Relaxed surfaces of CSSc2 (R-3m)

Miller indices refer to the conventional cell with roughly a = 3.5 Å, c = 17.4 Å. A slab's termination, or an adsorbate's site, needn't be the most stable one. Unless it was free, the lattice is the bulk crystal's, which may come from another functional.

A (10-14) slab (6 C, 6 S and 12 Sc atoms), relaxed in r2SCAN:
24
Lattice="3.4525 0 0 0 7.1304 0 0 0 27.579" pbc="T T F"
S 1.726 1.857 7.387
Sc 0 3.924 7.592
C 1.726 5.411 7.751
Sc 0 7.008 7.782
Sc 1.726 5.56 9.964
C 0 0.024 10.069
S 0 3.544 10.078
Sc 1.726 1.571 10.177
Sc 0 0.115 12.396
C 1.726 1.678 12.542
S 1.726 5.239 12.561
Sc 0 3.247 12.703
Sc 1.726 1.768 14.876
C 0 3.337 15.037
S 0 6.907 15.018
Sc 1.726 4.9 15.183
Sc 0 3.444 17.402
S 1.726 1.471 17.501
C 1.726 4.991 17.51
Sc 0 6.586 17.615
Sc 1.726 5.138 19.797
C 0 6.734 19.828
Sc 1.726 1.091 19.987
S 0 3.159 20.192
